Relaxed point defects in Re2W7B4C7 (P3m1)

Each is one defect in a periodic cell, named by the atoms that it adds and removes. Nearby atoms may have rearranged, and its site needn't be the most stable one. Unless it was free, the lattice is the bulk crystal's, which may come from another functional.

Cu in place of one B atom (B71C126CuRe36W126), relaxed in r2SCAN:
360
Lattice="-8.7283 0 0 4.3642 -7.559 0 0 0 54.668" pbc="T T T"
Re -4.364 -5.879 0.015
Re -1.454 -5.879 0.014
Re 1.454 -5.879 0.014
Re -5.818 -3.359 0.015
Re -2.91 -3.359 0.015
Re 0 -3.361 0.014
Re -7.274 -0.84 0.015
Re -4.364 -0.841 0.015
Re -1.454 -0.84 0.015
B -2.909 -5.04 1.569
B 0 -5.039 1.569
B 2.909 -5.04 1.569
B -4.364 -2.52 1.568
B -1.454 -2.52 1.569
B 1.454 -2.52 1.569
B -5.819 0 1.569
B -2.909 0 1.569
B 0 0 1.573
B -4.364 -5.88 2.213
B -1.455 -5.879 2.214
B 1.455 -5.879 2.214
B -5.819 -3.359 2.212
B -2.91 -3.359 2.212
B 0 -3.359 2.214
B -7.275 -0.839 2.213
B -4.364 -0.84 2.212
B -1.454 -0.839 2.213
W -2.909 -5.038 3.823
W 0 -5.039 3.824
W 2.909 -5.038 3.823
W -4.364 -2.52 3.825
W -1.456 -2.52 3.823
W 1.456 -2.52 3.823
W -5.818 -0.001 3.823
W -2.91 -0.001 3.823
W 0 0 3.822
C -4.364 -5.879 5.233
C -1.455 -5.879 5.233
C 1.455 -5.879 5.233
C -5.819 -3.359 5.232
C -2.91 -3.359 5.232
C 0 -3.359 5.233
C -7.274 -0.84 5.233
C -4.364 -0.84 5.232
C -1.455 -0.84 5.233
W -2.91 -5.039 6.664
W 0 -5.039 6.664
W 2.91 -5.039 6.664
W -4.364 -2.52 6.664
W -1.455 -2.52 6.664
W 1.455 -2.52 6.664
W -5.819 0 6.664
W -2.909 0 6.664
W 0 0 6.663
C -4.364 -5.879 8.071
C -1.455 -5.879 8.071
C 1.455 -5.879 8.071
C -5.819 -3.36 8.07
C -2.909 -3.36 8.07
C 0 -3.359 8.071
C -7.274 -0.84 8.071
C -4.364 -0.84 8.07
C -1.455 -0.84 8.071
W -2.909 -5.039 9.497
W 0 -5.039 9.497
W 2.909 -5.039 9.497
W -4.364 -2.52 9.497
W -1.455 -2.52 9.497
W 1.455 -2.52 9.497
W -5.819 0 9.497
W -2.909 0 9.497
W 0 0 9.496
C -4.364 -5.879 10.907
C -1.455 -5.879 10.907
C 1.455 -5.879 10.907
C -5.819 -3.36 10.907
C -2.909 -3.36 10.907
C 0 -3.36 10.907
C -7.274 -0.84 10.907
C -4.364 -0.84 10.907
C -1.455 -0.84 10.907
W -2.909 -5.039 12.33
W 0 -5.039 12.33
W 2.909 -5.039 12.33
W -4.364 -2.52 12.33
W -1.455 -2.52 12.33
W 1.455 -2.52 12.33
W -5.819 0 12.33
W -2.909 0 12.33
W 0 0 12.329
C -4.364 -5.879 13.743
C -1.455 -5.879 13.743
C 1.455 -5.879 13.743
C -5.819 -3.36 13.743
C -2.909 -3.36 13.743
C 0 -3.359 13.743
C -7.274 -0.84 13.743
C -4.364 -0.84 13.743
C -1.455 -0.84 13.743
W -2.909 -5.039 15.162
W 0 -5.039 15.162
W 2.909 -5.039 15.162
W -4.364 -2.52 15.162
W -1.455 -2.52 15.162
W 1.455 -2.52 15.162
W -5.819 0 15.162
W -2.909 0 15.162
W 0 0 15.162
C -4.364 -5.879 16.576
C -1.455 -5.879 16.576
C 1.455 -5.879 16.576
C -5.819 -3.36 16.576
C -2.909 -3.36 16.576
C 0 -3.36 16.576
C -7.274 -0.84 16.576
C -4.364 -0.84 16.576
C -1.455 -0.84 16.576
W -2.909 -5.039 17.994
W 0 -5.039 17.994
W 2.909 -5.039 17.994
W -4.364 -2.52 17.994
W -1.455 -2.52 17.994
W 1.455 -2.52 17.994
W -5.819 0 17.994
W -2.909 0 17.994
W 0 0 17.994
C -4.364 -5.879 19.409
C -1.455 -5.879 19.409
C 1.455 -5.879 19.409
C -5.819 -3.36 19.409
C -2.909 -3.36 19.409
C 0 -3.36 19.409
C -7.274 -0.84 19.409
C -4.364 -0.84 19.409
C -1.455 -0.84 19.409
W -2.909 -5.039 20.826
W 0 -5.039 20.826
W 2.909 -5.039 20.826
W -4.364 -2.52 20.826
W -1.455 -2.52 20.826
W 1.455 -2.52 20.826
W -5.819 0 20.826
W -2.909 0 20.826
W 0 0 20.826
C -4.364 -5.879 22.242
C -1.455 -5.879 22.242
C 1.455 -5.879 22.242
C -5.819 -3.36 22.242
C -2.909 -3.36 22.242
C 0 -3.36 22.242
C -7.274 -0.84 22.242
C -4.364 -0.84 22.242
C -1.455 -0.84 22.242
W -2.909 -5.039 23.659
W 0 -5.039 23.659
W 2.909 -5.039 23.659
W -4.364 -2.52 23.659
W -1.455 -2.52 23.659
W 1.455 -2.52 23.659
W -5.819 0 23.659
W -2.909 0 23.659
W 0 0 23.659
C -4.364 -5.879 25.076
C -1.455 -5.879 25.076
C 1.455 -5.879 25.076
C -5.819 -3.36 25.076
C -2.909 -3.36 25.076
C 0 -3.36 25.076
C -7.274 -0.84 25.076
C -4.364 -0.84 25.076
C -1.455 -0.84 25.076
W -2.909 -5.039 26.491
W 0 -5.039 26.491
W 2.909 -5.039 26.491
W -4.364 -2.52 26.491
W -1.455 -2.52 26.491
W 1.455 -2.52 26.491
W -5.819 0 26.491
W -2.909 0 26.491
W 0 0 26.491
C -4.364 -5.879 27.909
C -1.455 -5.879 27.909
C 1.455 -5.879 27.909
C -5.819 -3.36 27.909
C -2.909 -3.36 27.909
C 0 -3.36 27.909
C -7.274 -0.84 27.909
C -4.364 -0.84 27.909
C -1.455 -0.84 27.909
W -2.909 -5.039 29.323
W 0 -5.039 29.323
W 2.909 -5.039 29.323
W -4.364 -2.52 29.323
W -1.455 -2.52 29.323
W 1.455 -2.52 29.323
W -5.819 0 29.323
W -2.909 0 29.323
W 0 0 29.323
C -4.364 -5.879 30.742
C -1.455 -5.879 30.742
C 1.455 -5.879 30.742
C -5.819 -3.36 30.742
C -2.909 -3.36 30.742
C 0 -3.36 30.742
C -7.274 -0.84 30.742
C -4.364 -0.84 30.742
C -1.455 -0.84 30.742
W -2.909 -5.039 32.155
W 0 -5.039 32.155
W 2.909 -5.039 32.155
W -4.364 -2.52 32.155
W -1.455 -2.52 32.155
W 1.455 -2.52 32.155
W -5.819 0 32.155
W -2.909 0 32.155
W 0 0 32.155
C -4.364 -5.879 33.578
C -1.455 -5.879 33.578
C 1.455 -5.879 33.578
C -5.819 -3.36 33.578
C -2.909 -3.36 33.578
C 0 -3.36 33.578
C -7.273 -0.84 33.578
C -4.364 -0.84 33.578
C -1.455 -0.84 33.578
W -2.909 -5.039 34.988
W 0 -5.039 34.988
W 2.909 -5.039 34.988
W -4.364 -2.52 34.988
W -1.455 -2.52 34.988
W 1.455 -2.52 34.988
W -5.819 0 34.988
W -2.91 0 34.988
W 0 0 34.987
C -4.364 -5.879 36.415
C -1.455 -5.879 36.416
C 1.455 -5.879 36.416
C -5.819 -3.36 36.416
C -2.909 -3.36 36.416
C 0 -3.36 36.416
C -7.273 -0.84 36.415
C -4.364 -0.84 36.416
C -1.455 -0.84 36.415
W -2.909 -5.039 37.821
W 0 -5.039 37.822
W 2.909 -5.039 37.821
W -4.364 -2.52 37.821
W -1.455 -2.52 37.821
W 1.455 -2.52 37.821
W -5.818 0 37.821
W -2.91 0 37.821
W 0 0 37.817
C -4.364 -5.878 39.25
C -7.272 -0.841 39.25
C -1.456 -0.841 39.25
C -1.454 -5.879 39.254
C 1.454 -5.879 39.254
C -5.818 -3.359 39.254
C -2.91 -3.359 39.254
C 0 -3.361 39.254
C -4.364 -0.841 39.254
W 0 0 40.639
W -1.452 -7.557 40.657
W 1.452 -7.557 40.657
W -2.906 -5.038 40.657
W 0 -5.039 40.66
W 2.906 -5.038 40.657
W -4.364 -2.52 40.659
W -1.454 -2.523 40.657
W 1.454 -2.523 40.657
C -4.364 -5.873 42.097
C -1.455 -5.879 42.108
C 1.455 -5.879 42.108
C -5.819 -3.359 42.105
C -2.91 -3.359 42.105
C 0 -3.36 42.108
C -7.268 -0.843 42.097
C -4.364 -0.84 42.105
C -1.46 -0.843 42.097
Re 0 0 43.386
Re -5.818 -5.026 43.476
Re -2.911 -5.026 43.476
Re 0 -5.039 43.485
Re -7.261 -2.525 43.476
Re -4.364 -2.52 43.487
Re -1.467 -2.525 43.476
Re -5.808 -0.008 43.476
Re -2.921 -0.008 43.476
B -4.364 -5.764 44.942
B -7.174 -0.898 44.942
B -1.555 -0.898 44.942
B -1.457 -5.88 44.983
B 1.457 -5.88 44.983
B -5.82 -3.36 44.987
B -2.908 -3.36 44.987
B 0 -3.357 44.983
B -4.364 -0.838 44.987
B -5.817 -5.037 45.698
B -2.911 -5.037 45.698
B 0 -5.039 45.693
B -7.271 -2.519 45.698
B -4.364 -2.52 45.696
B -1.457 -2.519 45.698
B -5.818 -0.002 45.698
B -2.91 -0.002 45.698
Cu 0 0 45.702
Re -1.464 -5.885 47.226
Re 1.464 -5.885 47.226
Re -5.825 -3.363 47.227
Re -2.903 -3.363 47.227
Re 0 -3.349 47.226
Re -4.364 -0.833 47.227
Re -4.364 -5.787 47.291
Re -7.194 -0.886 47.291
Re -1.534 -0.886 47.291
B -1.446 -7.556 48.734
B 1.446 -7.556 48.734
B -2.903 -5.033 48.734
B 0 -5.039 48.722
B 2.903 -5.033 48.734
B -4.364 -2.52 48.728
B -1.457 -2.529 48.734
B 1.457 -2.529 48.734
B 0 0 48.706
B -4.364 -5.881 49.468
B -1.453 -5.878 49.458
B 1.453 -5.878 49.458
B -5.823 -3.362 49.465
B -2.906 -3.362 49.465
B 0 -3.362 49.458
B -7.275 -0.839 49.468
B -4.364 -0.836 49.465
B -1.453 -0.839 49.468
Re 0 -5.039 50.95
Re -4.364 -2.52 50.947
Re -1.453 -7.557 50.961
Re 1.453 -7.557 50.961
Re -2.907 -5.039 50.961
Re 2.907 -5.039 50.961
Re -1.454 -2.522 50.961
Re 1.454 -2.522 50.961
Re 0 0 50.966
B -4.364 -5.882 52.475
B -1.455 -5.879 52.475
B 1.455 -5.879 52.475
B -5.82 -3.36 52.478
B -2.908 -3.36 52.478
B 0 -3.359 52.475
B -7.276 -0.839 52.475
B -4.364 -0.838 52.478
B -1.453 -0.839 52.475
B -2.91 -5.041 53.196
B 0 -5.039 53.192
B 2.91 -5.041 53.196
B -4.364 -2.52 53.19
B -1.454 -2.519 53.196
B 1.454 -2.519 53.196
B -5.82 0 53.196
B -2.908 0 53.196
B 0 0 53.202

Cu in place of one C atom (B72C125CuRe36W126), relaxed in r2SCAN:
360
Lattice="-8.7283 0 0 4.3642 -7.559 0 0 0 54.668" pbc="T T T"
Re -4.363 -5.879 0.015
Re -1.454 -5.879 0.016
Re 1.456 -5.879 0.016
Re -5.818 -3.359 0.016
Re -2.909 -3.359 0.016
Re 0.001 -3.359 0.014
Re -7.273 -0.839 0.016
Re -4.363 -0.839 0.016
Re -1.454 -0.839 0.016
B -4.363 -7.558 1.57
B -5.818 -5.039 1.57
B -2.909 -5.039 1.57
B 0.001 -5.039 1.569
B -7.273 -2.519 1.569
B -4.363 -2.519 1.569
B -1.454 -2.519 1.569
B -5.818 0.001 1.569
B -2.908 0.001 1.569
B -4.363 -5.879 2.216
B -1.454 -5.878 2.214
B 1.456 -5.878 2.214
B -5.819 -3.36 2.214
B -2.908 -3.36 2.214
B 0.001 -3.359 2.212
B -7.274 -0.84 2.214
B -4.363 -0.839 2.213
B -1.453 -0.84 2.214
W -2.908 -5.039 3.822
W 0.001 -5.039 3.823
W 2.91 -5.039 3.822
W -4.363 -2.519 3.823
W -1.454 -2.519 3.823
W 1.455 -2.519 3.823
W -5.818 0 3.823
W -2.909 0 3.823
W 0.001 0 3.822
C -4.364 -5.879 5.233
C -1.454 -5.879 5.233
C 1.455 -5.879 5.233
C -5.818 -3.359 5.233
C -2.909 -3.359 5.233
C 0.001 -3.359 5.233
C -7.273 -0.84 5.233
C -4.364 -0.84 5.232
C -1.454 -0.84 5.233
W -2.909 -5.039 6.662
W 0.001 -5.039 6.662
W 2.91 -5.039 6.662
W -7.273 -2.519 6.662
W -4.364 -2.519 6.662
W -1.454 -2.519 6.662
W -5.818 0 6.662
W -2.909 0 6.662
W 0.001 0 6.662
C -4.364 -5.879 8.069
C -1.454 -5.879 8.069
C 1.455 -5.879 8.069
C -5.818 -3.359 8.069
C -2.909 -3.359 8.069
C 0.001 -3.359 8.069
C -7.273 -0.84 8.069
C -4.364 -0.84 8.069
C -1.454 -0.84 8.069
W -2.909 -5.039 9.495
W 0.001 -5.039 9.495
W 2.91 -5.039 9.495
W -4.364 -2.519 9.495
W -1.454 -2.519 9.495
W 1.455 -2.519 9.495
W -5.818 0 9.495
W -2.909 0 9.495
W 0.001 0 9.495
C -4.364 -5.879 10.905
C -1.454 -5.879 10.905
C 1.455 -5.879 10.905
C -5.818 -3.359 10.905
C -2.909 -3.359 10.905
C 0.001 -3.359 10.905
C -7.273 -0.84 10.905
C -4.364 -0.84 10.905
C -1.454 -0.84 10.905
W -2.909 -5.039 12.326
W 0.001 -5.039 12.326
W 2.91 -5.039 12.326
W -4.364 -2.519 12.326
W -1.454 -2.519 12.326
W 1.455 -2.519 12.326
W -5.818 0 12.326
W -2.909 0 12.326
W 0.001 0 12.326
C -4.364 -5.879 13.739
C -1.454 -5.879 13.739
C 1.455 -5.879 13.739
C -5.818 -3.359 13.739
C -2.909 -3.359 13.739
C 0.001 -3.359 13.739
C -7.273 -0.84 13.739
C -4.364 -0.84 13.739
C -1.454 -0.84 13.739
W -2.909 -5.039 15.158
W 0.001 -5.039 15.158
W 2.91 -5.039 15.158
W -4.364 -2.519 15.158
W -1.454 -2.519 15.158
W 1.455 -2.519 15.158
W -5.818 0 15.158
W -2.909 0 15.158
W 0 0 15.158
C -4.364 -5.879 16.572
C -1.454 -5.879 16.572
C 1.455 -5.879 16.572
C -5.818 -3.359 16.572
C -2.909 -3.359 16.572
C 0.001 -3.359 16.572
C -7.273 -0.84 16.572
C -4.364 -0.84 16.572
C -1.454 -0.84 16.572
W -2.909 -5.039 17.989
W 0.001 -5.039 17.989
W 2.91 -5.039 17.989
W -4.364 -2.519 17.989
W -1.454 -2.519 17.989
W 1.455 -2.519 17.989
W -5.818 0 17.989
W -2.909 0 17.989
W 0 0 17.989
C -4.364 -5.879 19.404
C -1.454 -5.879 19.404
C 1.455 -5.879 19.404
C -5.818 -3.359 19.404
C -2.909 -3.359 19.404
C 0.001 -3.359 19.404
C -7.273 -0.84 19.404
C -4.364 -0.84 19.404
C -1.454 -0.84 19.404
W -2.909 -5.039 20.82
W 0.001 -5.039 20.82
W 2.91 -5.039 20.82
W -4.364 -2.519 20.82
W -1.454 -2.519 20.82
W 1.455 -2.519 20.82
W -5.818 0 20.82
W -2.909 0 20.82
W 0.001 0 20.82
C -4.364 -5.879 22.236
C -1.454 -5.879 22.236
C 1.455 -5.879 22.236
C -5.818 -3.359 22.236
C -2.909 -3.359 22.236
C 0.001 -3.359 22.236
C -7.273 -0.84 22.236
C -4.364 -0.84 22.236
C -1.454 -0.84 22.236
W -2.909 -5.039 23.652
W 0.001 -5.039 23.652
W 2.91 -5.039 23.652
W -4.364 -2.519 23.652
W -1.454 -2.519 23.652
W 1.455 -2.519 23.652
W -5.818 0 23.652
W -2.909 0 23.652
W 0.001 0 23.652
C -4.364 -5.879 25.068
C -1.454 -5.879 25.068
C 1.455 -5.879 25.068
C -5.818 -3.359 25.068
C -2.909 -3.359 25.068
C 0.001 -3.359 25.068
C -7.273 -0.84 25.068
C -4.364 -0.84 25.068
C -1.454 -0.84 25.068
W -2.909 -5.039 26.483
W 0.001 -5.039 26.483
W 2.91 -5.039 26.483
W -4.364 -2.519 26.483
W -1.454 -2.519 26.483
W 1.455 -2.519 26.483
W -5.818 0 26.483
W -2.909 0 26.483
W 0.001 0 26.483
C -4.364 -5.879 27.9
C -1.454 -5.879 27.9
C 1.455 -5.879 27.9
C -5.818 -3.359 27.9
C -2.909 -3.359 27.9
C 0.001 -3.359 27.9
C -7.273 -0.84 27.9
C -4.364 -0.84 27.9
C -1.454 -0.84 27.9
W -2.909 -5.039 29.314
W 0.001 -5.039 29.314
W 2.91 -5.039 29.314
W -4.364 -2.519 29.314
W -1.454 -2.519 29.314
W 1.455 -2.519 29.314
W -5.818 0 29.314
W -2.909 0 29.314
W 0.001 0 29.314
C -4.363 -5.879 30.733
C -1.454 -5.879 30.733
C 1.455 -5.879 30.733
C -5.818 -3.359 30.733
C -2.909 -3.359 30.733
C 0.001 -3.359 30.733
C -7.273 -0.84 30.733
C -4.363 -0.839 30.733
C -1.454 -0.84 30.733
W -5.818 -5.039 32.145
W -2.909 -5.039 32.145
W 0.001 -5.039 32.146
W -7.273 -2.519 32.146
W -4.363 -2.519 32.146
W -1.454 -2.519 32.146
W -8.728 0 32.145
W -5.818 0 32.146
W -2.909 0 32.146
C -4.363 -5.879 33.567
C -1.454 -5.879 33.568
C 1.455 -5.879 33.568
C -5.818 -3.359 33.568
C -2.909 -3.359 33.568
C 0.001 -3.359 33.568
C -7.273 -0.839 33.568
C -4.363 -0.839 33.568
C -1.454 -0.839 33.568
W -2.908 -5.039 34.975
W 0.001 -5.039 34.978
W 2.91 -5.039 34.975
W -4.363 -2.519 34.978
W -1.454 -2.519 34.978
W 1.455 -2.519 34.978
W -5.818 0 34.978
W -2.909 0 34.978
W 0.001 0 34.975
C -4.363 -5.879 36.397
C -1.453 -5.879 36.403
C 1.455 -5.879 36.403
C -5.818 -3.358 36.403
C -2.909 -3.358 36.403
C 0.001 -3.359 36.405
C -7.272 -0.84 36.403
C -4.363 -0.839 36.407
C -1.455 -0.84 36.403
W -4.363 -7.555 37.802
W -5.815 -5.04 37.802
W -2.911 -5.04 37.802
W 0.001 -5.04 37.812
W -7.272 -2.519 37.812
W -4.363 -2.515 37.813
W -1.455 -2.519 37.812
W -5.815 -0.001 37.813
W -2.912 -0.001 37.813
C -4.363 -5.879 39.24
C -1.438 -5.884 39.236
C 1.44 -5.884 39.236
C 0.001 -3.359 39.249
C -5.822 -3.343 39.236
C -2.905 -3.343 39.236
C -7.261 -0.851 39.236
C -1.466 -0.851 39.236
C -4.363 -0.839 39.262
W -2.847 -5.003 40.593
W 2.849 -5.004 40.593
W 0.001 -0.07 40.593
W 0.001 -5.037 40.666
W -4.363 -2.518 40.666
W -1.452 -2.52 40.666
W 1.454 -2.52 40.666
W -5.817 0 40.666
W -2.909 0 40.666
Cu -4.363 -5.879 42.135
C -1.453 -5.868 42.133
C 1.455 -5.868 42.133
C -5.827 -3.364 42.133
C -2.899 -3.364 42.133
C 0.001 -3.359 42.126
C -7.282 -0.845 42.133
C -4.363 -0.839 42.135
C -1.445 -0.845 42.133
Re -1.469 -7.55 43.503
Re 1.47 -7.55 43.503
Re 0.001 -5.045 43.504
Re -7.267 -2.516 43.504
Re -4.363 -2.536 43.503
Re -1.46 -2.516 43.504
Re -2.806 -4.979 43.576
Re 2.807 -4.979 43.576
Re 0.001 -0.118 43.576
B -4.363 -5.879 44.982
B -1.441 -5.881 45.037
B 1.442 -5.881 45.037
B 0.001 -3.359 45.017
B -5.823 -3.347 45.037
B -2.904 -3.346 45.037
B -7.264 -0.85 45.037
B -4.363 -0.839 44.997
B -1.462 -0.85 45.037
B -4.363 -7.555 45.743
B -5.815 -5.041 45.743
B -2.912 -5.041 45.743
B 0.001 -5.037 45.724
B -4.363 -2.514 45.726
B -1.453 -2.52 45.723
B 1.454 -2.52 45.723
B -5.813 -0.002 45.726
B -2.913 -0.002 45.726
Re -4.363 -5.879 47.24
Re -1.45 -5.879 47.25
Re 1.452 -5.879 47.25
Re -5.82 -3.356 47.25
Re -2.906 -3.356 47.25
Re 0.001 -3.359 47.246
Re -7.271 -0.843 47.25
Re -4.363 -0.839 47.241
Re -1.456 -0.843 47.25
B -1.454 -7.558 48.735
B 1.456 -7.558 48.735
B -5.818 -5.039 48.734
B -2.908 -5.039 48.734
B 0.001 -5.039 48.732
B -7.272 -2.519 48.732
B -4.363 -2.52 48.735
B -1.454 -2.519 48.732
B -8.727 0 48.734
B -4.363 -5.879 49.466
B -1.454 -5.879 49.466
B 1.456 -5.879 49.466
B -5.818 -3.359 49.466
B -2.909 -3.359 49.466
B 0.001 -3.359 49.465
B -7.273 -0.839 49.466
B -4.363 -0.839 49.468
B -1.454 -0.839 49.466
Re -2.908 -5.038 50.963
Re 0.001 -5.038 50.961
Re 2.91 -5.038 50.963
Re -4.363 -2.518 50.961
Re -1.453 -2.519 50.961
Re 1.455 -2.52 50.961
Re -5.817 0 50.961
Re -2.909 0 50.961
Re 0.001 0 50.963
B -4.363 -5.879 52.473
B -1.455 -5.878 52.476
B 1.456 -5.878 52.476
B -5.818 -3.36 52.475
B -2.909 -3.36 52.476
B 0.001 -3.359 52.476
B -7.273 -0.839 52.475
B -4.363 -0.839 52.479
B -1.453 -0.839 52.476
B -4.363 -7.558 53.197
B -5.818 -5.039 53.197
B -2.909 -5.039 53.197
B 0.001 -5.039 53.197
B -7.272 -2.519 53.197
B -4.363 -2.519 53.195
B -1.454 -2.519 53.197
B -5.818 0.001 53.195
B -2.908 0.001 53.195
